Relaxed surfaces of Ta2OsV3 (P63/mmc)

Miller indices refer to the conventional cell with roughly a = 5.0 Å, c = 8.2 Å. A slab's termination, or an adsorbate's site, needn't be the most stable one. Unless it was free, the lattice is the bulk crystal's, which may come from another functional.

A (21-30) slab (14 Os, 28 Ta and 42 V atoms), relaxed in r2SCAN:
84
Lattice="8.3146 0 0 0 13.2765 0 0 0 25.8502" pbc="T T F"
V 6.236 5.552 7.658
Ta 4.762 12.276 7.746
Ta 7.71 12.276 7.746
V 2.079 4.578 7.843
V 2.079 11.142 7.771
V 6.236 1.41 8.21
V 6.236 8.007 8.234
Os 4.158 9.51 8.179
Os 8.313 9.51 8.179
V 2.079 13.027 8.352
Ta 0.453 6.639 8.683
Ta 3.704 6.639 8.683
V 2.079 2.377 9.236
Ta 4.667 3.818 9.185
Ta 7.805 3.818 9.185
V 6.236 10.345 9.155
V 2.079 9.018 9.333
Os 4.166 0.97 9.527
Os 8.306 0.97 9.527
V 6.236 6.185 9.871
V 6.236 12.707 9.972
V 2.079 4.702 10.102
Ta 0.523 11.373 10.244
Ta 3.634 11.373 10.244
V 6.236 1.921 10.708
Ta 4.651 8.52 10.766
Ta 7.821 8.52 10.766
V 2.079 0.522 10.952
V 2.079 7.145 11.01
Os 0.009 5.691 11.323
Os 4.149 5.691 11.323
V 6.236 4.237 11.572
V 6.236 10.892 11.574
Ta 0.494 2.849 11.811
Ta 3.663 2.849 11.811
V 2.079 9.45 11.822
Ta 4.652 0.022 12.346
Ta 7.82 0.022 12.346
V 6.236 6.639 12.43
V 2.079 11.918 12.616
V 2.079 5.191 12.688
Os 0 10.432 12.925
Os 4.157 10.432 12.925
V 6.236 2.395 13.162
V 6.236 8.945 13.234
V 2.079 0.948 13.42
Ta 0.495 7.565 13.505
Ta 3.662 7.565 13.505
Ta 4.651 4.738 14.039
Ta 7.821 4.738 14.039
V 6.236 11.413 14.029
V 2.079 3.349 14.279
V 2.079 9.971 14.276
Os 4.166 1.895 14.527
Os 8.306 1.895 14.527
V 6.236 0.441 14.84
V 6.236 7.065 14.899
V 2.079 5.666 15.142
Ta 0.493 12.343 15.084
Ta 3.664 12.343 15.084
Ta 4.681 9.49 15.606
Ta 7.791 9.49 15.606
V 6.236 2.885 15.749
V 2.079 8.156 15.878
V 2.079 1.402 15.979
Os 0.009 6.617 16.323
Os 4.149 6.617 16.323
V 6.236 11.845 16.518
V 6.236 5.21 16.615
Ta 0.509 3.769 16.665
Ta 3.648 3.769 16.665
V 2.079 10.518 16.695
Ta 4.611 0.947 17.167
Ta 7.861 0.947 17.167
V 6.236 7.836 17.498
V 2.079 6.176 17.64
V 2.079 12.856 17.616
Os 0.001 11.353 17.671
Os 4.156 11.353 17.671
V 6.236 3.009 18.007
Ta 0.605 8.587 18.104
Ta 3.553 8.587 18.104
V 6.236 9.721 18.079
V 2.079 2.034 18.193

A (20-21) slab (10 Os, 20 Ta and 30 V atoms), relaxed in r2SCAN with the first 20 atoms held:
60
Lattice="5.018 0 0 2.509 17.1876 0 0 0 24.9381" pbc="T T F"
Ta 5.018 6.842 10.708
Os 2.509 2.923 11.181
Ta 2.509 16.193 11.655
V 3.792 9.144 12.041
V 6.244 9.144 12.041
Ta 5.018 11.804 12.005
V 2.509 0.538 12.089
Os 2.509 6.946 12.232
V 1.226 4.747 12.424
V 3.792 4.747 12.424
V 2.509 13.354 12.376
Ta 5.018 2.087 12.46
Ta 5.018 14.886 12.81
Os 2.509 10.968 13.284
Ta 5.018 7.05 13.757
V 1.283 0.001 14.144
V 3.735 0.001 14.144
Ta 2.509 2.661 14.107
V 2.509 8.582 14.191
Os 2.509 14.99 14.335
Ta 2.509 0.232 7.706
V 1.569 10.314 7.816
V 3.449 10.314 7.816
V 5.018 1.692 7.952
Ta 2.509 13.01 8.03
V 5.018 14.539 8.082
V 1.223 5.687 8.244
V 3.795 5.687 8.244
Ta 2.509 3.131 8.441
Os 5.018 7.978 8.38
Ta 2.509 16.023 8.683
Os 5.018 12.175 8.922
Ta 2.509 8.176 9.488
Ta 5.018 3.766 9.917
V 5.018 9.775 9.913
V 1.211 1.104 9.969
V 3.807 1.104 9.969
Os 5.018 16.062 10.147
V 2.509 5.344 10.225
V 3.729 13.889 10.335
V 6.307 13.889 10.335
Ta 2.509 11.224 10.386
V 5.018 4.133 14.521
V 3.801 12.782 14.498
V 6.235 12.782 14.498
Ta 5.018 10.103 14.551
Ta 2.509 5.698 14.982
Os 5.018 1.749 15.53
Ta 5.018 15.066 15.812
Ta 2.509 10.737 16.137
Os 5.018 5.801 16.221
V 1.254 8.023 16.211
V 3.764 8.023 16.211
V 2.509 16.521 16.37
Ta 2.509 0.933 16.452
V 5.018 12.307 16.621
V 1.46 3.577 16.658
V 3.558 3.577 16.658
Ta 2.509 13.686 16.788
Os 5.018 10.022 17.142

A (11-21) slab (10 Os, 20 Ta and 30 V atoms), relaxed in r2SCAN with the first 21 atoms held:
60
Lattice="8.6915 0 0 4.3457 8.6849 0 0 0 26.8828" pbc="T T F"
Ta 2.897 2.065 11.486
Os 8.691 2.53 11.626
Ta 5.794 2.996 11.767
V 5.087 0.186 12.199
V 10.173 4.52 12.227
V 0.741 0.17 12.254
Ta 5.794 6.045 12.687
Os 8.691 6.51 12.827
Ta 11.589 6.976 12.968
V 3.605 4.166 13.4
V 7.21 8.5 13.428
V 7.951 4.15 13.455
Ta 7.243 1.34 13.888
Os 4.346 1.806 14.028
Ta 1.449 2.271 14.169
V 5.827 3.796 14.629
V 5.087 8.146 14.601
V 9.432 8.13 14.656
Ta 10.14 5.32 15.089
Os 4.346 5.786 15.229
Ta 7.243 6.251 15.37
V 9.246 1.666 7.593
Ta 5.773 7.664 8.115
Os 8.772 7.839 8.352
Ta 11.649 8.531 8.359
V 3.604 5.72 8.54
V 2.876 1.356 8.604
V 8.041 5.582 8.575
Ta 7.28 2.775 9.193
Os 4.334 3.294 9.221
Ta 10.155 3.703 9.458
V 5.862 5.265 9.68
V 0.784 0.939 9.815
V 5.046 0.944 9.782
Ta 10.166 6.741 10.305
Os 4.335 7.212 10.455
Ta 7.255 7.734 10.583
V 7.949 4.914 10.946
V 7.211 0.547 11.044
V 3.628 4.855 11.026
V 7.968 3.46 15.836
V 11.549 7.784 15.792
V 3.602 3.404 15.9
Ta 2.903 0.575 16.269
Os 8.697 1.114 16.42
Ta 5.819 1.571 16.529
V 5.138 7.362 17.037
V 9.428 7.393 17.077
V 10.134 3.086 17.156
Ta 5.821 4.546 17.481
Os 8.746 5.054 17.646
Ta 2.953 5.568 17.635
V 7.241 6.909 18.235
V 3.662 2.764 18.272
V 7.774 2.689 18.481
Ta 11.695 8.518 18.464
Os 4.274 0.497 18.557
Ta 1.442 0.583 18.79
V 6.056 2.315 19.268
V 4.939 6.615 19.251

A (11-23) slab (12 Os, 24 Ta and 36 V atoms), relaxed in r2SCAN with the first 29 atoms held:
72
Lattice="8.6915 0 0 4.3457 11.2156 0 0 0 26.039" pbc="T T F"
Ta 5.794 0.075 11.031
V 7.951 2.116 11.149
V 3.605 2.078 11.191
V 7.21 7.705 11.17
Ta 10.14 4.12 11.309
Os 4.346 4.48 11.635
Ta 7.243 4.84 11.961
V 1.482 1.255 12.1
V 9.432 6.844 12.121
V 5.087 6.882 12.079
Ta 11.589 8.886 12.239
Os 8.691 9.246 12.565
Ta 5.794 9.606 12.891
V 3.605 0.433 13.009
V 2.864 6.021 13.03
V 7.951 0.394 13.051
Ta 5.794 2.436 13.169
Os 8.691 2.796 13.495
Ta 2.897 3.156 13.821
V 9.432 5.198 13.939
V 5.087 5.16 13.981
V 10.173 10.787 13.96
Ta 7.243 7.202 14.099
Os 4.346 7.562 14.425
Ta 10.14 7.922 14.751
V 7.21 4.337 14.89
V 7.951 9.926 14.911
V 12.296 9.964 14.869
Ta 1.449 0.752 15.029
V 3.773 5.656 7.567
V 7.128 11.065 7.615
Ta 10.208 7.523 7.883
Os 4.303 7.823 7.985
V 5.216 10.334 8.259
V 10.25 4.709 8.449
Ta 7.197 8.362 8.428
V 9.375 10.159 8.37
Ta 7.259 1.108 8.701
Os 4.342 1.284 8.91
V 3.639 3.834 9.239
V 7.97 3.756 9.248
Ta 1.426 1.779 9.29
V 11.589 9.454 9.277
Ta 5.775 5.899 9.544
Os 8.643 6.102 9.684
V 5.826 2.957 10.151
Ta 2.899 6.534 10.186
V 9.433 8.577 10.229
V 5.079 8.557 10.278
Ta 7.229 10.557 10.414
Os 4.36 10.927 10.704
Os 4.363 1.125 15.359
Ta 7.219 1.488 15.661
V 9.436 3.439 15.829
V 5.078 3.493 15.769
Ta 2.891 5.505 15.875
V 5.808 9.104 15.908
Os 8.665 5.933 16.382
Ta 5.766 6.159 16.509
Ta 10.111 10.191 16.748
V 2.846 2.565 16.815
V 7.957 8.287 16.8
V 3.617 8.168 16.855
Os 4.2 10.694 17.123
Ta 7.25 11.008 17.324
V 9.259 1.769 17.607
Ta 7.247 3.792 17.571
V 10.257 7.359 17.636
V 5.133 1.749 17.755
Os 4.482 4.12 18.052
Ta 10.229 4.499 18.157
V 3.703 6.241 18.496

A (20-23) slab (14 Os, 28 Ta and 42 V atoms), relaxed in r2SCAN with the first 32 atoms held:
84
Lattice="5.018 0 0 2.509 21.1305 0 0 0 26.6146" pbc="T T F"
Ta 5.018 4.373 11.155
V 5.018 7.265 11.623
V 3.792 17.861 11.584
V 6.244 17.861 11.584
Os 5.018 9.815 11.74
V 1.226 1.769 11.895
V 3.792 1.769 11.895
V 5.018 12.365 11.856
Ta 5.018 15.257 12.325
Os 2.509 3.862 12.595
Ta 2.509 8.539 12.58
Ta 5.018 20.316 12.61
Ta 2.509 13.598 12.865
V 1.226 5.955 13.294
V 3.792 5.955 13.294
V 2.509 16.49 13.333
Os 2.509 19.04 13.45
V 5.018 0.459 13.566
V 3.735 10.994 13.605
V 6.301 10.994 13.605
Ta 5.018 3.351 14.035
Ta 5.018 8.41 14.32
Os 5.018 13.087 14.305
Ta 5.018 17.763 14.29
Ta 2.509 1.692 14.575
V 2.509 4.584 15.043
V 3.735 15.18 15.004
V 6.301 15.18 15.004
Os 2.509 7.134 15.16
V 2.509 9.684 15.276
V 3.792 20.218 15.315
V 6.244 20.218 15.315
Ta 2.509 2.039 7.769
Ta 5.018 13.783 7.804
Os 5.018 18.127 7.815
Ta 2.509 6.955 8.049
V 3.657 20.624 8.166
V 6.379 20.624 8.166
V 2.509 10.271 8.267
Os 2.509 12.657 8.299
V 2.509 15.179 8.355
V 1.282 4.42 8.492
V 3.736 4.42 8.492
Ta 2.509 18.084 8.924
Os 5.018 6.523 9.112
Ta 5.018 1.934 9.265
Ta 5.018 11.304 9.268
Ta 5.018 16.209 9.441
V 1.289 8.698 9.8
V 3.729 8.698 9.8
V 5.018 19.175 9.864
Os 2.509 0.583 10.035
V 2.509 3.186 10.187
V 3.792 13.695 10.229
V 6.244 13.695 10.229
Ta 2.509 6.061 10.67
Os 2.509 15.792 10.837
Ta 2.509 11.11 10.923
Ta 2.509 20.446 10.857
Ta 2.509 12.574 15.756
Os 5.018 1.193 16.024
Ta 5.018 5.841 15.962
Ta 2.509 17.661 15.999
Ta 5.018 10.919 16.238
V 1.298 3.245 16.776
V 3.72 3.245 16.776
V 5.018 13.776 16.768
Os 5.018 16.318 16.966
V 1.227 8.291 17.077
V 3.791 8.291 17.077
V 5.018 18.851 17.055
Ta 2.509 0.567 17.335
Ta 2.509 5.695 17.622
Ta 2.509 15.069 17.558
Os 2.509 10.458 17.761
Ta 2.509 20.039 17.793
Os 5.018 4.733 18.328
V 5.018 1.704 18.368
V 3.751 12.543 18.395
V 6.285 12.543 18.395
V 5.018 6.99 18.731
V 3.431 17.502 18.699
V 6.605 17.502 18.699
Ta 5.018 10.077 18.838

A (10-13) slab (20 Os, 40 Ta and 60 V atoms), relaxed in r2SCAN:
120
Lattice="5.018 0 0 0 30.9258 0 0 0 26.5838" pbc="T T F"
Os 0 30.662 7.7
V 2.509 3.79 7.825
V 0 19.247 7.811
Ta 2.509 22.842 8.439
V 1.295 25.511 8.442
V 3.723 25.511 8.442
Ta 0 7.388 8.459
V 1.212 10.041 8.463
V 3.806 10.041 8.463
Os 2.509 5.971 8.639
Os 0 21.422 8.626
V 1.317 1.841 8.792
V 3.701 1.841 8.792
Ta 2.509 12.811 8.839
V 1.168 17.273 8.795
V 3.85 17.273 8.795
Ta 0 28.304 8.806
Ta 2.509 30.075 8.776
Ta 0 14.577 8.871
Ta 0 4.463 9.114
Ta 2.509 19.902 9.102
V 2.509 8.347 9.535
V 0 23.806 9.506
Os 2.509 27.323 9.646
Os 0 11.84 9.663
V 2.509 15.349 9.915
V 0 30.86 10.03
Ta 2.509 3.736 10.63
Ta 0 19.203 10.629
V 1.222 6.431 10.806
V 3.796 6.431 10.806
V 1.287 21.888 10.783
V 3.731 21.888 10.783
Ta 0 9.112 10.918
Os 2.509 17.686 10.934
Ta 2.509 24.573 10.89
Ta 0 26.319 10.936
Os 0 2.261 10.983
Ta 2.509 10.849 10.98
V 1.281 13.562 11.173
V 3.737 13.562 11.173
V 1.232 29.03 11.186
V 3.786 29.03 11.186
Ta 2.509 0.777 11.338
Ta 0 16.228 11.321
V 0 4.612 11.947
V 2.509 20.057 11.919
Os 2.509 8.141 12.145
Os 0 23.602 12.112
V 0 11.669 12.329
V 2.509 27.13 12.306
Ta 0 0.079 12.945
Ta 2.509 15.534 12.934
V 1.224 18.179 13.117
V 3.794 18.179 13.117
V 1.285 2.725 13.152
V 3.733 2.725 13.152
Ta 2.509 5.423 13.291
Ta 0 7.19 13.321
Os 0 14.034 13.292
Ta 0 20.879 13.263
Ta 2.509 22.646 13.292
Os 2.509 29.497 13.292
V 1.285 25.344 13.432
V 3.733 25.344 13.432
V 1.224 9.889 13.467
V 3.794 9.889 13.467
Ta 2.509 12.535 13.65
Ta 0 27.99 13.639
V 2.509 0.939 14.278
V 0 16.4 14.255
Os 2.509 19.928 14.439
Os 0 4.467 14.472
V 0 23.457 14.636
V 2.509 8.012 14.665
Ta 2.509 27.292 15.246
Ta 0 11.841 15.262
V 1.281 14.507 15.411
V 3.737 14.507 15.411
V 1.232 29.964 15.398
V 3.786 29.964 15.398
Ta 0 1.749 15.647
Os 2.509 10.383 15.649
Ta 2.509 17.22 15.604
Os 0 25.807 15.6
Ta 2.509 3.496 15.693
Ta 0 18.957 15.666
V 1.287 6.181 15.801
V 3.731 6.181 15.801
V 1.222 21.638 15.778
V 3.796 21.638 15.778
Ta 0 8.866 15.955
Ta 2.509 24.332 15.954
V 0 28.135 16.554
V 2.509 12.72 16.669
Os 2.509 0.746 16.938
Os 0 16.228 16.921
V 2.509 19.722 17.048
V 0 4.263 17.077
Ta 2.509 8.167 17.482
Ta 0 23.606 17.47
Ta 0 13.492 17.713
Ta 2.509 15.258 17.745
V 1.168 10.796 17.789
V 3.85 10.796 17.789
V 1.317 26.228 17.792
V 3.701 26.228 17.792
Ta 2.509 28.92 17.808
Ta 0 30.69 17.777
Os 2.509 22.098 17.944
Os 0 6.646 17.958
V 1.295 2.558 18.142
V 3.723 2.558 18.142
Ta 2.509 5.227 18.145
V 1.212 18.027 18.121
V 3.806 18.027 18.121
Ta 0 20.681 18.125
V 0 8.822 18.772
V 2.509 24.279 18.759
Os 0 28.333 18.883

A (20-21) slab (20 Os, 40 Ta and 60 V atoms), relaxed in r2SCAN:
120
Lattice="10.0361 0 0 2.509 17.1876 0 0 0 25.4114" pbc="T T F"
Os 9.947 3.91 7.825
Ta 2.54 0.228 8.202
Ta 7.513 0.227 8.211
V 3.451 10.221 8.229
V 8.445 10.226 8.221
V 1.548 10.4 8.268
V 6.563 10.365 8.258
V 10.045 1.592 8.38
V 5.017 1.797 8.453
Ta 2.558 13.012 8.469
Ta 7.554 13.016 8.471
V 5.05 14.564 8.543
V 10.057 14.553 8.542
V 3.794 5.667 8.748
V 6.221 5.664 8.678
V 1.285 5.79 8.732
Os 10.173 8.036 8.727
V 8.757 5.845 8.754
Os 5.164 7.928 8.806
Ta 2.43 3.121 8.93
Ta 7.601 3.115 8.933
Ta 2.52 16.044 9.166
Ta 7.53 16.039 9.165
Os 4.999 12.181 9.347
Os 10.017 12.176 9.344
Ta 2.513 8.153 9.946
Ta 7.521 8.157 9.947
V 5 9.756 10.326
V 10.023 9.753 10.333
Ta 5.018 3.751 10.428
V 1.218 1.114 10.508
V 3.806 1.122 10.473
V 6.229 1.121 10.473
V 8.823 1.113 10.513
Ta 10.041 3.783 10.474
Os 5.024 16.074 10.628
Os 10.038 16.075 10.624
V 2.533 5.32 10.749
V 7.509 5.317 10.742
Ta 2.507 11.224 10.803
Ta 7.519 11.224 10.8
V 3.729 13.906 10.786
V 6.309 13.898 10.777
V 8.742 13.903 10.777
V 11.329 13.899 10.765
Ta 5.015 6.821 11.178
Ta 10.039 6.81 11.172
Os 2.51 2.925 11.742
Os 7.532 2.927 11.738
Ta 2.511 16.2 12.172
Ta 7.527 16.206 12.155
V 8.799 9.139 12.443
V 11.262 9.129 12.445
Ta 5.018 11.803 12.413
Ta 10.035 11.807 12.385
V 3.784 9.158 12.459
V 6.243 9.151 12.462
V 2.514 0.526 12.593
V 7.527 0.529 12.594
Os 2.511 6.948 12.712
Os 7.525 6.944 12.7
V 2.509 13.362 12.818
V 7.522 13.365 12.818
V 3.793 4.74 12.949
Ta 5.018 2.088 12.999
Ta 10.037 2.084 13.026
V 6.252 4.734 12.953
V 1.237 4.752 12.969
V 8.81 4.762 12.967
Ta 10.034 14.879 13.24
Ta 5.018 14.873 13.256
Os 2.504 10.964 13.673
Os 7.526 10.966 13.669
Ta 5.021 7.07 14.233
Ta 10.033 7.082 14.239
Ta 2.517 2.667 14.612
Ta 7.529 2.667 14.608
V 3.803 17.176 14.635
V 6.236 17.181 14.634
V 8.816 17.173 14.626
V 11.252 17.18 14.646
V 2.527 8.574 14.669
V 7.503 8.571 14.662
Os 2.508 15.004 14.787
Os 7.521 15.004 14.783
Ta 10.031 10.108 14.937
V 3.807 12.77 14.939
V 6.23 12.769 14.938
V 8.818 12.777 14.903
V 11.249 12.779 14.899
Ta 5.018 10.14 14.983
V 5.036 4.135 15.085
V 10.049 4.139 15.078
Ta 2.515 5.734 15.465
Ta 7.523 5.738 15.465
Os 5.037 1.71 16.064
Os 10.055 1.716 16.067
Ta 5.015 15.04 16.246
Ta 10.025 15.035 16.246
Ta 2.435 10.776 16.478
Ta 7.606 10.771 16.481
Os 4.872 5.963 16.605
Os 9.899 5.855 16.684
V 1.279 8.046 16.658
V 8.751 8.101 16.68
V 3.815 8.227 16.733
V 6.242 8.225 16.663
Ta 2.482 0.876 16.941
Ta 7.478 0.879 16.943
V 2.488 16.526 16.87
V 7.496 16.515 16.868
V 5.02 12.094 16.958
V 10.028 12.299 17.031
V 8.488 3.491 17.144
V 3.473 3.526 17.153
V 1.591 3.665 17.191
V 6.585 3.67 17.182
Ta 2.523 13.664 17.2
Ta 7.496 13.663 17.209
Os 10.125 9.981 17.586
